Relaxed structures from a DFT study of Al on Mo's site at the ⟨100⟩ edge dislocation in Mo (Im-3m)

They can include metastable forms and reference structures, such as a clean host or a free molecule. Learned potentials proposed many of the starting structures, and made any amorphous part.

The defect in the dipole's cell (AlMo587), relaxed in PBEsol with the first 380 atoms held:
588
Lattice="33.1361 0 0 0.0801 30.9729 2.2131 0 0 8.8525" pbc="T T T"
Mo 2.434 0.115 2.214
Mo 15.677 0.063 2.215
Mo 5.752 0.269 2.214
Mo 12.323 0.321 2.215
Mo 9.05 0.395 2.215
Mo 23.997 1.814 2.214
Mo 20.755 1.873 2.214
Mo 27.247 1.895 2.215
Mo 30.522 2.029 2.214
Mo 17.471 2.063 2.214
Mo 0.67 2.172 2.214
Mo 3.99 2.324 2.214
Mo 14.122 2.3 2.215
Mo 7.349 2.524 2.214
Mo 10.694 2.629 2.215
Mo 22.416 4.029 2.215
Mo 25.617 4.036 2.215
Mo 19.206 4.133 2.215
Mo 28.83 4.128 2.214
Mo 15.973 4.303 2.215
Mo 32.056 4.253 2.214
Mo 2.166 4.386 2.214
Mo 5.458 4.538 2.214
Mo 12.685 4.525 2.216
Mo 8.857 4.796 2.215
Mo 24.039 6.228 2.215
Mo 20.884 6.273 2.215
Mo 27.196 6.273 2.215
Mo 17.724 6.394 2.215
Mo 30.359 6.372 2.214
Mo 0.39 6.494 2.215
Mo 3.573 6.622 2.215
Mo 11.289 6.626 2.218
Mo 14.548 6.554 2.215
Mo 6.757 6.777 2.215
Mo 19.416 8.543 2.215
Mo 22.511 8.459 2.215
Mo 25.614 8.457 2.215
Mo 28.721 8.528 2.214
Mo 31.82 8.642 2.214
Mo 16.344 8.687 2.215
Mo 1.76 8.773 2.214
Mo 13.34 8.846 2.216
Mo 4.787 8.926 2.214
Mo 7.712 9.121 2.216
Mo 10.466 9.086 2.216
Mo 21.018 10.728 2.215
Mo 24.078 10.677 2.214
Mo 27.144 10.715 2.214
Mo 30.202 10.817 2.214
Mo 17.98 10.856 2.215
Mo 0.104 10.951 2.214
Mo 14.979 11.032 2.215
Mo 3.113 11.105 2.214
Mo 12.019 11.245 2.215
Mo 6.087 11.284 2.215
Mo 9.059 11.44 2.216
Mo 31.664 13.139 2.214
Mo 1.531 13.295 2.214
Mo 13.554 13.409 2.215
Mo 4.524 13.46 2.214
Mo 7.526 13.598 2.215
Mo 10.556 13.59 2.215
Mo 33.128 15.487 2.214
Mo 2.993 15.645 2.214
Mo 6.005 15.781 2.215
Mo 9.036 15.83 2.215
Mo 12.066 15.757 2.214
Mo 1.456 17.835 2.215
Mo 4.477 17.969 2.215
Mo 10.555 18.044 2.214
Mo 7.514 18.054 2.215
Mo 2.918 20.157 2.215
Mo 5.977 20.26 2.215
Mo 9.043 20.297 2.214
Mo 1.3 22.333 2.214
Mo 4.4 22.446 2.214
Mo 7.506 22.517 2.214
Mo 10.61 22.515 2.213
Mo 2.761 24.602 2.214
Mo 5.925 24.702 2.214
Mo 9.081 24.747 2.214
Mo 1.064 26.721 2.214
Mo 4.29 26.847 2.214
Mo 7.504 26.938 2.214
Mo 10.705 26.945 2.214
Mo 32.45 28.802 2.214
Mo 2.599 28.945 2.214
Mo 5.874 29.08 2.214
Mo 12.366 29.101 2.214
Mo 9.124 29.161 2.214
Mo 30.687 30.859 2.214
Mo 0.778 0.038 4.427
Mo 4.091 0.192 4.427
Mo 13.983 0.196 4.428
Mo 7.407 0.346 4.428
Mo 10.68 0.395 4.428
Mo 22.375 1.824 4.427
Mo 25.617 1.842 4.427
Mo 19.115 1.961 4.427
Mo 28.881 1.958 4.428
Mo 32.161 2.1 4.427
Mo 2.322 2.247 4.427
Mo 15.801 2.174 4.428
Mo 5.661 2.414 4.427
Mo 12.339 2.514 4.428
Mo 9 2.595 4.428
Mo 24.013 4.018 4.428
Mo 20.811 4.069 4.428
Mo 27.222 4.077 4.428
Mo 17.583 4.215 4.428
Mo 30.44 4.188 4.428
Mo 0.538 4.319 4.428
Mo 14.342 4.405 4.428
Mo 3.791 4.456 4.427
Mo 7.144 4.661 4.428
Mo 10.455 4.899 4.429
Mo 22.459 6.238 4.428
Mo 25.615 6.241 4.428
Mo 19.301 6.326 4.428
Mo 28.774 6.317 4.427
Mo 31.938 6.432 4.428
Mo 16.128 6.475 4.428
Mo 1.97 6.557 4.427
Mo 12.932 6.615 4.43
Mo 5.148 6.69 4.428
Mo 8.415 6.878 4.427
Mo 24.06 8.447 4.428
Mo 20.96 8.493 4.428
Mo 27.167 8.486 4.428
Mo 17.872 8.609 4.428
Mo 30.271 8.582 4.427
Mo 0.225 8.705 4.427
Mo 3.281 8.844 4.428
Mo 14.824 8.769 4.429
Mo 11.86 8.926 4.429
Mo 6.259 9.002 4.428
Mo 9.098 9.301 4.43
Mo 22.546 10.692 4.428
Mo 25.611 10.685 4.427
Mo 19.496 10.786 4.428
Mo 28.675 10.76 4.427
Mo 16.474 10.94 4.428
Mo 31.725 10.88 4.427
Mo 1.613 11.026 4.427
Mo 13.495 11.123 4.428
Mo 4.602 11.191 4.428
Mo 7.555 11.398 4.428
Mo 10.557 11.389 4.429
Mo 30.156 13.068 4.427
Mo 0.031 13.216 4.427
Mo 15.046 13.31 4.428
Mo 3.028 13.378 4.427
Mo 6.022 13.54 4.428
Mo 12.062 13.508 4.428
Mo 9.043 13.622 4.428
Mo 31.628 15.407 4.428
Mo 1.492 15.567 4.427
Mo 4.498 15.715 4.428
Mo 7.518 15.821 4.428
Mo 10.553 15.811 4.428
Mo 33.089 17.759 4.428
Mo 2.965 17.906 4.428
Mo 5.994 18.022 4.428
Mo 12.071 18.002 4.427
Mo 9.035 18.062 4.428
Mo 1.396 20.094 4.428
Mo 4.446 20.214 4.428
Mo 7.51 20.289 4.427
Mo 10.575 20.283 4.427
Mo 2.85 22.392 4.428
Mo 5.954 22.488 4.427
Mo 9.06 22.527 4.427
Mo 1.182 24.542 4.427
Mo 4.346 24.657 4.427
Mo 7.506 24.734 4.427
Mo 10.661 24.736 4.427
Mo 32.583 26.655 4.427
Mo 2.68 26.786 4.427
Mo 5.898 26.898 4.427
Mo 12.31 26.905 4.427
Mo 9.107 26.956 4.427
Mo 30.798 28.727 4.428
Mo 0.96 28.874 4.427
Mo 4.24 29.016 4.427
Mo 14.005 29.014 4.428
Mo 7.503 29.132 4.427
Mo 10.745 29.151 4.428
Mo 29.029 30.782 4.428
Mo 32.342 30.936 4.427
Mo 2.434 0.115 6.641
Mo 15.677 0.063 6.641
Mo 5.753 0.269 6.64
Mo 12.323 0.321 6.641
Mo 9.05 0.395 6.641
Mo 23.997 1.814 6.641
Mo 20.755 1.873 6.64
Mo 27.247 1.895 6.641
Mo 30.522 2.029 6.641
Mo 17.471 2.063 6.641
Mo 0.67 2.172 6.641
Mo 3.99 2.324 6.64
Mo 14.122 2.3 6.641
Mo 7.349 2.524 6.641
Mo 10.694 2.629 6.641
Mo 22.416 4.029 6.641
Mo 25.617 4.036 6.641
Mo 19.206 4.133 6.641
Mo 28.83 4.128 6.641
Mo 15.973 4.303 6.641
Mo 32.056 4.253 6.641
Mo 2.166 4.386 6.641
Mo 5.458 4.538 6.64
Mo 12.685 4.525 6.642
Mo 8.857 4.797 6.641
Mo 24.039 6.228 6.641
Mo 20.884 6.273 6.641
Mo 27.196 6.273 6.641
Mo 17.724 6.394 6.641
Mo 30.359 6.372 6.64
Mo 0.39 6.494 6.641
Mo 3.573 6.622 6.641
Mo 11.289 6.626 6.643
Mo 14.548 6.554 6.642
Mo 6.757 6.777 6.641
Mo 19.416 8.543 6.641
Mo 22.511 8.459 6.641
Mo 25.614 8.457 6.641
Mo 28.721 8.528 6.641
Mo 31.82 8.642 6.64
Mo 16.344 8.687 6.642
Mo 1.76 8.773 6.64
Mo 13.34 8.846 6.643
Mo 4.787 8.926 6.641
Mo 7.712 9.121 6.642
Mo 10.466 9.086 6.643
Mo 21.018 10.728 6.641
Mo 24.078 10.677 6.641
Mo 27.144 10.715 6.64
Mo 30.202 10.817 6.64
Mo 17.98 10.856 6.641
Mo 0.104 10.951 6.64
Mo 14.979 11.032 6.641
Mo 3.113 11.105 6.64
Mo 12.019 11.245 6.641
Mo 6.087 11.284 6.641
Mo 9.059 11.44 6.642
Mo 31.664 13.139 6.64
Mo 1.531 13.295 6.64
Mo 13.554 13.409 6.641
Mo 4.524 13.46 6.64
Mo 7.526 13.598 6.641
Mo 10.556 13.59 6.641
Mo 33.128 15.487 6.64
Mo 2.993 15.645 6.641
Mo 6.005 15.781 6.641
Mo 9.036 15.83 6.641
Mo 12.066 15.757 6.641
Mo 1.456 17.835 6.641
Mo 4.477 17.969 6.641
Mo 10.555 18.044 6.64
Mo 7.514 18.054 6.641
Mo 2.918 20.157 6.641
Mo 5.977 20.26 6.641
Mo 9.043 20.297 6.64
Mo 1.3 22.333 6.641
Mo 4.4 22.446 6.641
Mo 7.506 22.517 6.64
Mo 10.61 22.515 6.64
Mo 2.761 24.602 6.641
Mo 5.925 24.702 6.64
Mo 9.081 24.747 6.64
Mo 1.064 26.721 6.64
Mo 4.29 26.847 6.64
Mo 7.504 26.938 6.64
Mo 10.705 26.945 6.64
Mo 32.45 28.802 6.641
Mo 2.599 28.945 6.64
Mo 5.874 29.08 6.64
Mo 12.366 29.101 6.641
Mo 9.124 29.161 6.64
Mo 30.687 30.859 6.641
Mo 0.778 0.038 8.854
Mo 4.091 0.192 8.854
Mo 13.983 0.196 8.854
Mo 7.407 0.346 8.854
Mo 10.68 0.395 8.855
Mo 22.375 1.824 8.854
Mo 25.617 1.842 8.854
Mo 19.115 1.961 8.854
Mo 28.881 1.958 8.855
Mo 32.161 2.1 8.854
Mo 2.322 2.247 8.854
Mo 15.801 2.174 8.855
Mo 5.661 2.414 8.854
Mo 12.339 2.514 8.855
Mo 9 2.595 8.855
Mo 24.013 4.018 8.855
Mo 20.811 4.069 8.854
Mo 27.222 4.077 8.854
Mo 17.583 4.215 8.854
Mo 30.44 4.188 8.854
Mo 0.538 4.319 8.854
Mo 14.341 4.405 8.855
Mo 3.791 4.456 8.854
Mo 7.144 4.661 8.855
Mo 10.456 4.897 8.856
Mo 22.459 6.238 8.855
Mo 25.615 6.241 8.855
Mo 19.301 6.326 8.855
Mo 28.774 6.317 8.854
Mo 31.938 6.432 8.855
Mo 16.128 6.475 8.855
Mo 1.97 6.557 8.854
Mo 12.932 6.615 8.857
Mo 5.148 6.69 8.855
Mo 8.415 6.878 8.854
Mo 24.06 8.447 8.855
Mo 20.96 8.493 8.855
Mo 27.167 8.486 8.854
Mo 17.872 8.609 8.855
Mo 30.271 8.582 8.854
Mo 0.225 8.705 8.854
Mo 3.281 8.844 8.854
Mo 14.824 8.769 8.856
Mo 11.86 8.926 8.856
Mo 6.259 9.002 8.855
Mo 9.098 9.301 8.856
Mo 22.546 10.692 8.854
Mo 25.611 10.685 8.854
Mo 19.496 10.786 8.855
Mo 28.675 10.76 8.854
Mo 16.474 10.94 8.855
Mo 31.725 10.88 8.854
Mo 1.613 11.026 8.854
Mo 13.495 11.123 8.855
Mo 4.602 11.192 8.854
Mo 7.555 11.398 8.854
Mo 10.557 11.389 8.855
Mo 30.156 13.068 8.854
Mo 0.031 13.216 8.854
Mo 15.046 13.31 8.855
Mo 3.028 13.378 8.854
Mo 6.022 13.54 8.855
Mo 12.062 13.508 8.855
Mo 9.043 13.622 8.855
Mo 31.628 15.407 8.854
Mo 1.492 15.567 8.854
Mo 4.498 15.715 8.855
Mo 7.518 15.821 8.855
Mo 10.553 15.811 8.854
Mo 33.089 17.759 8.855
Mo 2.965 17.906 8.854
Mo 5.994 18.022 8.855
Mo 12.071 18.002 8.854
Mo 9.035 18.062 8.854
Mo 1.396 20.094 8.855
Mo 4.446 20.214 8.854
Mo 7.51 20.289 8.854
Mo 10.575 20.283 8.854
Mo 2.85 22.392 8.854
Mo 5.954 22.488 8.854
Mo 9.06 22.527 8.854
Mo 1.182 24.542 8.854
Mo 4.346 24.657 8.854
Mo 7.506 24.734 8.854
Mo 10.661 24.736 8.853
Mo 32.583 26.655 8.854
Mo 2.68 26.786 8.854
Mo 5.898 26.898 8.854
Mo 12.31 26.905 8.854
Mo 9.107 26.956 8.854
Mo 30.798 28.727 8.854
Mo 0.96 28.874 8.854
Mo 4.24 29.016 8.854
Mo 14.005 29.014 8.854
Mo 7.503 29.132 8.854
Mo 10.745 29.151 8.854
Mo 29.029 30.782 8.854
Mo 32.342 30.936 8.854
Mo 22.567 12.93 2.214
Mo 25.608 12.923 2.214
Mo 19.54 13.035 2.215
Mo 28.644 13.008 2.214
Mo 16.539 13.211 2.215
Mo 24.088 15.142 2.214
Mo 21.054 15.21 2.214
Mo 27.117 15.198 2.214
Mo 30.128 15.333 2.214
Mo 18.05 15.38 2.214
Mo 15.062 15.582 2.214
Mo 22.566 17.363 2.214
Mo 25.589 17.386 2.214
Mo 19.564 17.549 2.213
Mo 28.588 17.523 2.215
Mo 31.585 17.682 2.215
Mo 16.584 17.762 2.214
Mo 13.582 17.937 2.214
Mo 24.05 19.531 2.213
Mo 21.086 19.67 2.213
Mo 27.013 19.716 2.214
Mo 18.142 19.94 2.213
Mo 29.994 19.874 2.215
Mo 33.011 20.023 2.215
Mo 15.143 20.12 2.214
Mo 12.104 20.247 2.213
Al 22.615 21.831 2.213
Mo 25.305 21.892 2.213
Mo 19.865 22.12 2.212
Mo 28.298 22.052 2.215
Mo 31.35 22.2 2.214
Mo 16.807 22.284 2.213
Mo 13.714 22.432 2.214
Mo 26.361 24.205 2.214
Mo 18.591 24.414 2.213
Mo 21.877 24.379 2.211
Mo 29.546 24.35 2.214
Mo 32.729 24.478 2.214
Mo 15.408 24.578 2.214
Mo 12.24 24.701 2.214
Mo 24.301 26.181 2.214
Mo 20.46 26.425 2.213
Mo 27.672 26.439 2.215
Mo 30.956 26.585 2.214
Mo 17.163 26.666 2.214
Mo 13.92 26.839 2.214
Mo 22.434 28.346 2.214
Mo 25.78 28.461 2.214
Mo 18.993 28.672 2.214
Mo 29.136 28.651 2.215
Mo 15.65 28.91 2.214
Mo 24.071 30.581 2.214
Mo 20.798 30.651 2.214
Mo 27.37 30.708 2.215
Mo 17.448 30.907 2.214
Mo 24.088 12.912 4.427
Mo 21.051 12.97 4.428
Mo 27.128 12.955 4.428
Mo 18.036 13.114 4.429
Mo 22.569 15.16 4.429
Mo 25.604 15.161 4.425
Mo 19.551 15.291 4.425
Mo 28.622 15.264 4.427
Mo 16.558 15.486 4.428
Mo 13.566 15.676 4.428
Mo 21.059 17.45 4.43
Mo 24.079 17.351 4.429
Mo 27.092 17.449 4.424
Mo 30.088 17.602 4.428
Mo 18.075 17.659 4.425
Mo 15.085 17.856 4.427
Mo 22.559 19.575 4.414
Mo 25.546 19.602 4.432
Mo 19.619 19.835 4.433
Mo 28.506 19.791 4.425
Mo 16.647 20.035 4.423
Mo 31.502 19.95 4.427
Mo 13.625 20.19 4.427
Mo 23.975 21.725 4.421
Mo 21.252 22.005 4.45
Mo 26.83 21.983 4.414
Mo 29.829 22.13 4.424
Mo 18.304 22.203 4.415
Mo 32.892 22.268 4.427
Mo 15.253 22.365 4.423
Mo 12.162 22.482 4.426
Mo 24.734 24.124 4.444
Mo 20.207 24.348 4.43
Mo 27.975 24.282 4.427
Mo 31.151 24.414 4.429
Mo 17.003 24.496 4.424
Mo 13.824 24.648 4.427
Mo 22.672 26.075 4.417
Mo 25.997 26.326 4.429
Mo 29.332 26.516 4.427
Mo 18.792 26.559 4.426
Mo 15.544 26.757 4.427
Mo 24.125 28.38 4.425
Mo 20.782 28.452 4.421
Mo 27.466 28.565 4.428
Mo 17.323 28.797 4.429
Mo 22.44 30.579 4.427
Mo 25.715 30.631 4.429
Mo 19.138 30.777 4.429
Mo 22.568 12.928 6.641
Mo 25.609 12.924 6.64
Mo 19.541 13.037 6.641
Mo 28.645 13.007 6.64
Mo 16.538 13.21 6.641
Mo 24.086 15.144 6.64
Mo 21.057 15.212 6.64
Mo 27.115 15.202 6.64
Mo 30.126 15.333 6.641
Mo 18.054 15.385 6.641
Mo 15.066 15.582 6.64
Mo 22.566 17.391 6.64
Mo 25.591 17.389 6.64
Mo 28.591 17.523 6.641
Mo 19.563 17.555 6.64
Mo 31.586 17.682 6.641
Mo 16.58 17.762 6.64
Mo 13.58 17.936 6.64
Mo 24.057 19.544 6.64
Mo 21.092 19.702 6.64
Mo 27.023 19.704 6.641
Mo 18.139 19.941 6.64
Mo 29.999 19.874 6.641
Mo 33.013 20.023 6.642
Mo 15.141 20.119 6.64
Mo 12.103 20.247 6.64
Mo 22.632 21.833 6.638
Mo 25.393 21.858 6.641
Mo 28.319 22.05 6.641
Mo 19.766 22.121 6.638
Mo 31.352 22.2 6.641
Mo 16.781 22.286 6.639
Mo 13.711 22.432 6.64
Mo 26.367 24.199 6.64
Mo 21.845 24.326 6.637
Mo 29.547 24.348 6.641
Mo 18.583 24.416 6.639
Mo 32.729 24.478 6.64
Mo 15.404 24.579 6.64
Mo 12.24 24.702 6.64
Mo 24.257 26.189 6.641
Mo 20.462 26.437 6.639
Mo 27.671 26.438 6.641
Mo 30.957 26.586 6.641
Mo 17.156 26.667 6.64
Mo 13.919 26.84 6.64
Mo 22.427 28.348 6.64
Mo 25.774 28.456 6.641
Mo 19.006 28.666 6.64
Mo 29.135 28.651 6.641
Mo 15.654 28.908 6.641
Mo 24.071 30.581 6.64
Mo 20.798 30.65 6.64
Mo 27.369 30.707 6.641
Mo 17.446 30.909 6.641
Mo 21.059 17.45 8.849
Mo 25.546 19.602 8.849
Mo 19.618 19.834 8.845
Mo 21.253 22.004 8.826
Mo 24.735 24.124 8.84
Mo 20.208 24.349 8.846
Mo 24.088 12.912 8.853
Mo 21.051 12.97 8.854
Mo 27.128 12.955 8.852
Mo 18.036 13.114 8.853
Mo 22.57 15.16 8.852
Mo 25.604 15.161 8.855
Mo 19.552 15.291 8.856
Mo 28.622 15.264 8.853
Mo 16.558 15.486 8.853
Mo 13.566 15.676 8.853
Mo 24.078 17.352 8.851
Mo 27.092 17.449 8.856
Mo 30.088 17.602 8.854
Mo 18.075 17.659 8.855
Mo 15.085 17.856 8.854
Mo 22.559 19.575 8.865
Mo 28.506 19.791 8.857
Mo 31.502 19.95 8.855
Mo 16.646 20.035 8.856
Mo 13.625 20.19 8.853
Mo 23.974 21.727 8.858
Mo 26.83 21.982 8.866
Mo 29.829 22.13 8.857
Mo 18.304 22.204 8.862
Mo 32.892 22.268 8.855
Mo 15.253 22.365 8.857
Mo 12.162 22.482 8.853
Mo 27.975 24.283 8.854
Mo 31.151 24.414 8.853
Mo 17.002 24.496 8.856
Mo 13.825 24.648 8.852
Mo 22.673 26.076 8.861
Mo 25.997 26.326 8.852
Mo 29.333 26.516 8.854
Mo 18.791 26.559 8.853
Mo 15.544 26.757 8.854
Mo 24.125 28.38 8.855
Mo 20.782 28.451 8.859
Mo 27.467 28.565 8.854
Mo 17.323 28.797 8.852
Mo 22.44 30.579 8.853
Mo 25.715 30.631 8.853
Mo 19.138 30.777 8.852
